Relaxed structures from a DFT study of the W vacancy at the 1/2⟨111⟩ screw dislocation in W (Im-3m)

They can include metastable forms and reference structures, such as a clean host or a free molecule. Learned potentials proposed many of the starting structures, and made any amorphous part.

The defect in the dipole's cell (W692), relaxed in PBEsol with the first 510 atoms held:
692
Lattice="27.0911 -24.573 1.3645 27.0911 24.573 -1.3645 0 0 8.1959" pbc="T T T"
W 27.739 21.22 -1.048
W 14.846 12.286 -0.56
W 38.057 12.286 -0.622
W 18.725 10.058 -0.394
W 18.725 14.513 -0.394
W 34.188 14.516 -0.444
W 18.73 5.598 -0.292
W 22.596 7.825 -0.271
W 30.321 7.82 -0.297
W 26.46 10.053 -0.285
W 22.595 12.285 -0.315
W 30.324 12.285 -0.341
W 26.46 14.517 -0.285
W 22.596 16.746 -0.27
W 30.321 16.75 -0.297
W 26.457 5.587 -0.202
W 26.457 18.983 -0.201
W 30.312 21.222 -0.164
W 18.73 1.13 -0.056
W 9.648 3.382 -0.082
W 22.593 3.359 -0.137
W 26.447 1.117 -0.048
W 26.448 23.455 -0.047
W 9.663 7.834 0.073
W 18.719 -3.354 0.215
W 14.889 -1.138 0.218
W 13.558 5.616 0.33
W 13.552 10.061 0.293
W 4.501 -1.111 0.377
W 50.966 -1.122 0.412
W 36.767 14.515 0.355
W 14.84 -5.6 0.491
W 8.349 1.134 0.536
W 17.436 7.83 0.506
W 17.432 12.285 0.46
W 32.9 12.285 0.502
W 32.897 16.749 0.546
W 38.052 -10.062 0.614
W 4.494 3.365 0.618
W 21.306 10.056 0.584
W 29.036 10.053 0.603
W 25.172 12.285 0.616
W 21.306 14.514 0.584
W 29.035 14.518 0.603
W 13.577 1.143 0.677
W 17.444 3.369 0.681
W 21.307 5.595 0.679
W 29.031 5.586 0.688
W 25.172 7.822 0.658
W 25.172 16.748 0.659
W 21.307 18.976 0.68
W 29.031 18.985 0.689
W 10.966 -7.831 0.756
W 10.956 -3.378 0.835
W 25.167 3.355 0.781
W 25.166 21.217 0.783
W 21.302 1.125 0.865
W 8.365 5.604 0.854
W 7.092 -5.594 1.009
W 29.011 -3.359 1.044
W 17.446 -1.116 1.026
W 25.157 -1.118 0.955
W 25.147 -18.984 1.107
W 25.147 -5.588 1.108
W 21.292 -3.351 1.072
W 12.257 3.415 1.137
W 12.257 7.837 1.137
W 32.874 -18.973 1.198
W 21.283 -16.751 1.203
W 29.008 -16.746 1.177
W 25.144 -14.517 1.191
W 21.28 -12.286 1.248
W 29.009 -12.286 1.222
W 25.144 -10.054 1.192
W 21.283 -7.821 1.204
W 29.009 -7.825 1.177
W 49.684 -3.36 1.23
W 7.067 -1.116 1.246
W 32.879 -14.514 1.3
W 32.879 -10.059 1.301
W 17.422 -5.593 1.263
W 16.141 10.059 1.327
W 35.477 12.286 1.317
W 16.141 14.512 1.328
W 17.416 -10.056 1.35
W 13.556 -3.378 1.437
W 3.211 1.126 1.408
W 16.149 5.603 1.419
W 35.476 16.746 1.351
W 13.547 -12.287 1.528
W 36.758 -12.287 1.467
W 13.547 -7.831 1.515
W 20.017 7.828 1.501
W 23.884 10.054 1.53
W 31.611 10.053 1.461
W 20.015 12.285 1.454
W 27.748 12.285 1.518
W 23.884 14.516 1.531
W 31.611 14.518 1.461
W 20.017 16.743 1.502
W 10.935 1.141 1.594
W 7.069 3.37 1.591
W 23.882 5.591 1.617
W 27.747 7.82 1.56
W 27.747 16.75 1.561
W 23.882 18.98 1.618
W 31.605 18.983 1.552
W 40.643 -10.062 1.658
W 16.163 1.133 1.737
W 20.019 3.365 1.655
W 27.739 3.351 1.683
W 27.739 21.22 1.684
W 9.673 -5.6 1.781
W 23.876 1.121 1.778
W 27.728 -23.452 1.859
W 20.012 -1.111 1.896
W 27.729 -1.121 1.861
W 10.956 5.617 1.943
W 23.865 -21.221 1.955
W 27.721 -18.98 2.021
W 27.722 -5.591 2.021
W 23.865 -3.352 1.955
W 23.857 -16.751 2.078
W 31.587 -16.744 2.137
W 27.72 -14.516 2.108
W 23.856 -12.286 2.12
W 27.72 -10.055 2.108
W 23.857 -7.821 2.079
W 31.587 -7.828 2.138
W 19.999 -5.588 2.088
W 5.793 -3.355 2.058
W 16.145 -3.365 2.138
W 9.624 -1.138 2.056
W 38.057 12.286 2.11
W 19.993 -14.518 2.177
W 31.589 -12.286 2.185
W 19.993 -10.054 2.177
W 1.929 -1.114 2.218
W 14.85 7.834 2.201
W 14.846 12.286 2.172
W 35.463 -14.513 2.311
W 16.127 -12.286 2.321
W 35.463 -10.06 2.311
W 16.128 -7.826 2.288
W 5.783 1.13 2.329
W 52.247 1.117 2.321
W 18.725 10.058 2.338
W 18.725 14.513 2.338
W 34.188 14.516 2.288
W 14.865 3.382 2.354
W 18.73 5.598 2.44
W 30.321 7.82 2.435
W 26.46 10.053 2.447
W 22.595 12.285 2.417
W 30.324 12.285 2.391
W 26.46 14.517 2.447
W 30.321 16.75 2.435
W 39.348 -12.287 2.501
W 12.256 -10.059 2.502
W 12.257 -5.603 2.502
W 12.258 -1.144 2.499
W 26.457 5.587 2.53
W 22.596 7.825 2.461
W 22.596 16.746 2.462
W 26.457 18.983 2.531
W 9.648 3.382 2.65
W 22.593 3.359 2.595
W 30.312 21.222 2.568
W 18.73 1.13 2.676
W 26.447 1.117 2.684
W 26.448 23.455 2.685
W 22.584 -1.114 2.787
W 9.663 7.834 2.805
W 26.437 -21.217 2.856
W 8.368 -3.366 2.867
W 18.719 -3.354 2.947
W 26.438 -3.355 2.857
W 22.573 -18.986 2.95
W 30.297 -18.976 2.959
W 26.432 -16.749 2.979
W 22.568 -14.518 3.035
W 26.432 -12.285 3.023
W 22.568 -10.053 3.035
W 26.432 -7.823 2.98
W 22.573 -5.587 2.95
W 30.297 -5.596 2.959
W 14.889 -1.138 2.95
W 13.552 10.061 3.025
W 34.168 -16.743 3.132
W 30.298 -14.515 3.054
W 18.704 -12.286 3.137
W 30.298 -10.057 3.055
W 18.707 -7.823 3.093
W 4.501 -1.111 3.109
W 50.966 -1.122 3.144
W 13.558 5.616 3.062
W 36.767 14.515 3.087
W 34.172 -12.286 3.178
W 14.84 -5.6 3.223
W 17.436 7.83 3.238
W 17.432 12.285 3.192
W 32.9 12.285 3.234
W 38.052 -14.512 3.345
W 14.837 -10.058 3.283
W 38.052 -10.062 3.346
W 8.349 1.134 3.268
W 21.306 10.056 3.316
W 29.036 10.053 3.335
W 25.172 12.285 3.348
W 21.306 14.514 3.316
W 29.035 14.518 3.335
W 32.897 16.749 3.278
W 13.577 1.143 3.409
W 4.494 3.365 3.35
W 17.444 3.369 3.413
W 21.307 5.595 3.411
W 29.031 5.586 3.42
W 25.172 7.822 3.39
W 25.172 16.748 3.391
W 21.307 18.976 3.412
W 29.031 18.985 3.421
W 10.966 -7.831 3.488
W 25.167 3.355 3.513
W 25.166 21.217 3.515
W 10.956 -3.378 3.567
W 21.302 1.125 3.597
W 8.365 5.604 3.586
W 7.092 -5.594 3.741
W 25.157 -1.118 3.687
W 29.011 -21.213 3.774
W 25.147 -18.984 3.839
W 25.147 -5.588 3.84
W 21.292 -3.351 3.804
W 29.011 -3.359 3.776
W 17.446 -1.116 3.758
W 32.874 -18.973 3.93
W 21.283 -16.751 3.935
W 29.008 -16.746 3.909
W 25.144 -14.517 3.923
W 25.144 -10.054 3.924
W 21.283 -7.821 3.936
W 29.009 -7.825 3.909
W 12.257 3.415 3.869
W 12.257 7.837 3.869
W 32.879 -14.514 4.032
W 21.28 -12.286 3.98
W 29.009 -12.286 3.954
W 32.879 -10.059 4.033
W 17.422 -5.593 3.995
W 49.684 -3.36 3.962
W 7.067 -1.116 3.978
W 35.477 12.286 4.049
W 17.416 -10.056 4.082
W 3.211 1.126 4.14
W 16.141 10.059 4.059
W 16.141 14.512 4.06
W 35.476 16.746 4.083
W 36.758 -12.287 4.199
W 13.547 -7.831 4.247
W 13.556 -3.378 4.169
W 16.149 5.603 4.151
W 20.017 7.828 4.233
W 31.611 10.053 4.193
W 20.015 12.285 4.186
W 31.611 14.518 4.193
W 20.017 16.743 4.234
W 13.547 -12.287 4.26
W 10.935 1.141 4.326
W 7.069 3.37 4.323
W 23.882 5.591 4.349
W 27.747 7.82 4.292
W 23.884 10.054 4.262
W 27.748 12.285 4.25
W 23.884 14.516 4.263
W 27.747 16.75 4.293
W 31.605 18.983 4.283
W 40.643 -10.062 4.39
W 20.019 3.365 4.387
W 27.739 3.351 4.415
W 23.882 18.98 4.35
W 27.739 21.22 4.416
W 9.673 -5.6 4.513
W 16.163 1.133 4.469
W 23.876 1.121 4.51
W 27.728 -23.452 4.591
W 20.012 -1.111 4.628
W 27.729 -1.121 4.593
W 23.865 -21.221 4.687
W 23.865 -3.352 4.687
W 10.956 5.617 4.675
W 27.721 -18.98 4.753
W 23.857 -16.751 4.81
W 27.72 -14.516 4.84
W 27.72 -10.055 4.84
W 23.857 -7.821 4.811
W 19.999 -5.588 4.82
W 27.722 -5.591 4.753
W 5.793 -3.355 4.79
W 9.624 -1.138 4.788
W 38.057 12.286 4.842
W 31.587 -16.744 4.869
W 19.993 -14.518 4.909
W 23.856 -12.286 4.852
W 31.589 -12.286 4.917
W 19.993 -10.054 4.909
W 31.587 -7.828 4.87
W 16.145 -3.365 4.87
W 14.85 7.834 4.933
W 14.846 12.286 4.904
W 35.463 -14.513 5.043
W 35.463 -10.06 5.043
W 16.128 -7.827 5.02
W 1.929 -1.114 4.95
W 34.188 14.516 5.02
W 16.127 -12.286 5.053
W 5.783 1.13 5.061
W 52.247 1.117 5.053
W 14.865 3.382 5.086
W 18.725 10.058 5.07
W 22.595 12.285 5.149
W 30.324 12.285 5.123
W 18.725 14.513 5.07
W 39.348 -12.287 5.233
W 12.256 -10.059 5.234
W 12.257 -5.603 5.234
W 12.258 -1.144 5.231
W 18.73 5.598 5.172
W 22.596 7.825 5.193
W 30.321 7.82 5.167
W 26.46 10.053 5.179
W 26.46 14.517 5.179
W 22.596 16.746 5.194
W 30.321 16.75 5.167
W 22.593 3.359 5.327
W 26.457 5.587 5.262
W 26.457 18.983 5.263
W 30.312 21.222 5.3
W 18.73 1.13 5.408
W 26.447 1.117 5.416
W 9.648 3.382 5.382
W 26.448 23.455 5.417
W 22.584 -1.114 5.519
W 9.663 7.834 5.537
W 26.437 -21.217 5.588
W 8.368 -3.366 5.599
W 26.438 -3.355 5.589
W 22.573 -18.986 5.682
W 30.297 -18.976 5.691
W 26.432 -16.749 5.711
W 26.432 -7.823 5.712
W 22.573 -5.587 5.682
W 30.297 -5.596 5.691
W 18.719 -3.354 5.679
W 14.889 -1.138 5.682
W 22.568 -14.518 5.767
W 30.298 -14.515 5.786
W 26.432 -12.285 5.755
W 22.568 -10.053 5.767
W 30.298 -10.057 5.786
W 18.707 -7.823 5.825
W 4.501 -1.111 5.841
W 13.558 5.616 5.794
W 13.552 10.061 5.757
W 36.767 14.515 5.819
W 34.168 -16.743 5.864
W 18.704 -12.286 5.869
W 34.172 -12.286 5.91
W 50.966 -1.122 5.876
W 17.432 12.285 5.924
W 14.837 -10.058 6.015
W 14.84 -5.6 5.955
W 8.349 1.134 6
W 17.436 7.83 5.97
W 21.306 10.056 6.048
W 32.9 12.285 5.966
W 21.306 14.514 6.048
W 32.897 16.749 6.01
W 38.052 -14.512 6.077
W 38.052 -10.062 6.078
W 13.577 1.143 6.141
W 4.494 3.365 6.082
W 17.444 3.369 6.145
W 21.307 5.595 6.143
W 25.172 7.822 6.122
W 29.036 10.053 6.067
W 25.172 12.285 6.08
W 29.035 14.518 6.067
W 25.172 16.748 6.123
W 21.307 18.976 6.144
W 10.966 -7.831 6.22
W 25.167 3.355 6.245
W 29.031 5.586 6.152
W 29.031 18.985 6.153
W 25.166 21.217 6.247
W 10.956 -3.378 6.299
W 21.302 1.125 6.329
W 8.365 5.604 6.318
W 25.157 -1.118 6.419
W 29.011 -21.213 6.506
W 7.092 -5.594 6.473
W 21.292 -3.351 6.536
W 29.011 -3.359 6.508
W 17.446 -1.116 6.49
W 25.147 -18.984 6.571
W 29.008 -16.746 6.641
W 29.009 -7.825 6.641
W 25.147 -5.588 6.572
W 12.257 3.415 6.601
W 12.257 7.837 6.601
W 32.874 -18.973 6.662
W 21.283 -16.751 6.667
W 25.144 -14.517 6.655
W 21.28 -12.286 6.712
W 29.009 -12.286 6.686
W 25.144 -10.054 6.655
W 21.283 -7.821 6.668
W 17.422 -5.593 6.727
W 49.684 -3.36 6.693
W 7.067 -1.116 6.71
W 32.879 -14.514 6.764
W 17.416 -10.056 6.814
W 32.879 -10.059 6.765
W 16.141 10.059 6.791
W 35.477 12.286 6.781
W 16.141 14.512 6.792
W 35.476 16.746 6.815
W 36.758 -12.287 6.931
W 13.556 -3.378 6.901
W 3.211 1.126 6.872
W 16.149 5.603 6.883
W 31.611 10.053 6.925
W 20.015 12.285 6.918
W 31.611 14.518 6.926
W 13.547 -12.287 6.992
W 13.547 -7.831 6.979
W 20.017 7.828 6.965
W 27.747 7.82 7.024
W 23.884 10.054 6.994
W 27.748 12.285 6.982
W 23.884 14.516 6.995
W 20.017 16.743 6.966
W 27.747 16.75 7.025
W 31.605 18.983 7.016
W 40.643 -10.062 7.122
W 10.935 1.141 7.058
W 7.069 3.37 7.055
W 20.019 3.365 7.119
W 27.739 3.351 7.147
W 23.882 5.591 7.081
W 23.882 18.98 7.082
W 9.673 -5.6 7.245
W 16.163 1.133 7.201
W 23.876 1.121 7.242
W 27.728 -23.452 7.323
W 27.729 -1.121 7.325
W 23.865 -21.221 7.419
W 23.865 -3.352 7.419
W 20.012 -1.111 7.36
W 10.956 5.617 7.407
W 27.721 -18.98 7.485
W 23.857 -16.751 7.542
W 23.857 -7.821 7.543
W 27.722 -5.591 7.485
W 5.793 -3.355 7.522
W 9.624 -1.138 7.52
W 31.587 -16.744 7.601
W 19.993 -14.518 7.641
W 27.72 -14.516 7.572
W 23.856 -12.286 7.584
W 31.589 -12.286 7.649
W 19.993 -10.054 7.641
W 27.72 -10.055 7.572
W 31.587 -7.828 7.602
W 19.999 -5.588 7.552
W 16.145 -3.365 7.602
W 1.929 -1.114 7.682
W 14.85 7.834 7.665
W 35.463 -14.513 7.775
W 16.127 -12.286 7.785
W 35.463 -10.06 7.775
W 16.128 -7.827 7.752
W 5.783 1.13 7.793
W 52.247 1.117 7.785
W 14.865 3.382 7.819
W 39.348 -12.287 7.966
W 12.256 -10.059 7.966
W 12.257 -5.603 7.966
W 12.258 -1.144 7.963
W 26.437 -21.217 8.32
W 8.368 -3.366 8.331
W 26.438 -3.355 8.321
W 22.584 -1.114 8.251
W 22.573 -18.986 8.414
W 30.297 -18.976 8.423
W 26.432 -16.749 8.443
W 26.432 -7.823 8.444
W 22.573 -5.587 8.414
W 30.297 -5.596 8.423
W 22.568 -14.518 8.499
W 30.298 -14.515 8.518
W 26.432 -12.285 8.487
W 22.568 -10.053 8.499
W 30.298 -10.057 8.519
W 34.168 -16.743 8.596
W 18.704 -12.286 8.601
W 34.172 -12.286 8.642
W 18.707 -7.823 8.557
W 14.837 -10.058 8.748
W 38.052 -14.512 8.809
W 29.011 -21.213 9.238
W 34.189 10.053 -0.44
W 30.317 3.348 -0.154
W 44.507 5.585 -0.118
W 40.645 3.355 0.044
W 40.636 7.821 0.147
W 34.169 -3.363 0.249
W 47.106 -3.364 0.279
W 38.083 -1.087 0.3
W 43.241 -1.126 0.325
W 36.767 5.592 0.431
W 36.768 10.054 0.359
W 47.096 1.109 0.513
W 38.047 -5.607 0.583
W 32.9 7.819 0.553
W 32.895 3.345 0.717
W 43.229 3.355 0.73
W 47.086 5.585 0.714
W 41.939 -7.831 0.831
W 36.819 1.14 0.801
W 29.023 1.113 0.86
W 43.216 7.82 0.912
W 41.943 -3.362 0.972
W 32.887 -1.128 0.99
W 45.818 -5.598 1.066
W 39.348 5.603 1.139
W 39.348 10.054 1.138
W 32.877 -5.596 1.208
W 17.415 -14.519 1.348
W 36.753 -3.361 1.302
W 45.808 -1.129 1.283
W 36.756 -7.83 1.442
W 49.672 1.113 1.414
W 35.48 7.82 1.363
W 41.877 1.14 1.47
W 35.467 3.355 1.544
W 45.8 3.346 1.558
W 31.609 5.584 1.561
W 40.648 -5.608 1.691
W 31.599 1.109 1.762
W 41.928 5.592 1.846
W 44.525 -7.829 1.867
W 35.455 -1.126 1.948
W 41.927 10.054 1.916
W 31.589 -3.363 1.994
W 44.527 -3.364 2.025
W 40.613 -1.085 1.975
W 38.06 7.822 2.129
W 35.46 -5.597 2.23
W 48.39 -1.127 2.22
W 38.051 3.354 2.233
W 44.498 1.108 2.341
W 34.189 10.053 2.292
W 48.378 3.348 2.428
W 34.189 5.584 2.394
W 39.348 -7.834 2.502
W 39.351 -3.403 2.504
W 30.315 3.349 2.577
W 44.509 5.589 2.613
W 34.164 1.11 2.661
W 43.235 -5.598 2.773
W 30.306 -1.126 2.785
W 40.631 3.362 2.753
W 40.637 7.824 2.881
W 34.166 -3.366 2.978
W 47.106 -3.364 3.01
W 38.022 -1.159 3.045
W 43.22 -1.127 3.043
W 18.705 -16.753 3.086
W 34.17 -7.829 3.138
W 36.768 10.055 3.091
W 47.095 1.108 3.239
W 36.771 5.587 3.167
W 38.048 -5.607 3.311
W 32.9 7.819 3.285
W 47.087 5.586 3.445
W 36.699 1.121 3.513
W 32.887 3.349 3.451
W 43.227 3.358 3.464
W 41.94 -7.832 3.563
W 29.023 1.113 3.592
W 43.216 7.821 3.647
W 41.945 -3.367 3.693
W 32.879 -1.131 3.722
W 39.34 1.139 3.721
W 45.818 -5.599 3.797
W 32.877 -5.597 3.94
W 39.347 5.589 3.873
W 39.348 10.055 3.87
W 36.742 -3.38 4.04
W 45.813 -1.129 4.009
W 17.415 -14.519 4.079
W 49.671 1.113 4.146
W 35.479 7.819 4.093
W 36.756 -7.832 4.174
W 41.96 1.121 4.215
W 45.804 3.348 4.287
W 35.458 3.356 4.276
W 31.608 5.585 4.293
W 40.648 -5.611 4.424
W 31.598 1.109 4.497
W 44.525 -7.829 4.599
W 41.922 5.582 4.573
W 41.927 10.054 4.648
W 31.589 -3.363 4.728
W 35.441 -1.142 4.691
W 40.655 -1.134 4.726
W 44.527 -3.365 4.754
W 38.057 7.822 4.86
W 35.46 -5.599 4.965
W 48.389 -1.127 4.952
W 38.05 3.338 4.969
W 34.19 10.053 5.023
W 44.528 1.106 5.071
W 34.187 5.587 5.128
W 39.347 -7.835 5.234
W 39.348 -3.404 5.234
W 48.379 3.349 5.16
W 30.316 3.349 5.31
W 44.508 5.588 5.343
W 34.168 1.106 5.399
W 43.236 -5.601 5.505
W 30.306 -1.127 5.518
W 40.645 3.337 5.505
W 40.638 7.822 5.611
W 34.169 -3.365 5.716
W 47.106 -3.364 5.742
W 38.042 -1.134 5.743
W 18.705 -16.753 5.819
W 43.255 -1.143 5.778
W 36.768 10.054 5.823
W 34.17 -7.828 5.87
W 36.773 5.582 5.899
W 38.047 -5.61 6.045
W 47.098 1.109 5.973
W 32.899 7.819 6.017
W 32.891 3.347 6.184
W 43.237 3.356 6.193
W 47.087 5.587 6.178
W 41.94 -7.832 6.295
W 29.024 1.113 6.324
W 36.737 1.122 6.252
W 41.954 -3.381 6.43
W 43.216 7.82 6.378
W 45.818 -5.599 6.53
W 32.883 -1.128 6.46
W 39.348 5.59 6.6
W 39.348 10.055 6.602
W 32.877 -5.596 6.672
W 45.817 -1.131 6.747
W 17.414 -14.519 6.812
W 36.751 -3.366 6.776
W 39.348 1.139 6.775
W 35.48 7.821 6.824
W 36.755 -7.832 6.906
W 49.672 1.113 6.878
W 41.997 1.121 6.955
W 45.808 3.349 7.02
W 35.467 3.358 7.006
W 31.608 5.584 7.026
W 40.647 -5.608 7.158
W 31.6 1.108 7.231
W 44.525 -7.83 7.331
W 41.925 5.587 7.305
W 40.675 -1.158 7.424
W 35.476 -1.126 7.426
W 41.928 10.056 7.38
W 31.59 -3.364 7.46
W 44.53 -3.367 7.492
W 38.058 7.825 7.591
W 35.461 -5.597 7.696
W 48.39 -1.127 7.685
W 38.063 3.364 7.721
W 44.532 1.11 7.809
W 48.38 3.349 7.893
W 34.186 5.588 7.858
W 39.347 -7.834 7.966
W 39.344 -3.403 7.965
W 34.199 1.108 8.13
W 43.235 -5.598 8.24
W 30.305 -1.126 8.25
W 18.705 -16.753 8.55
W 34.17 -7.828 8.602
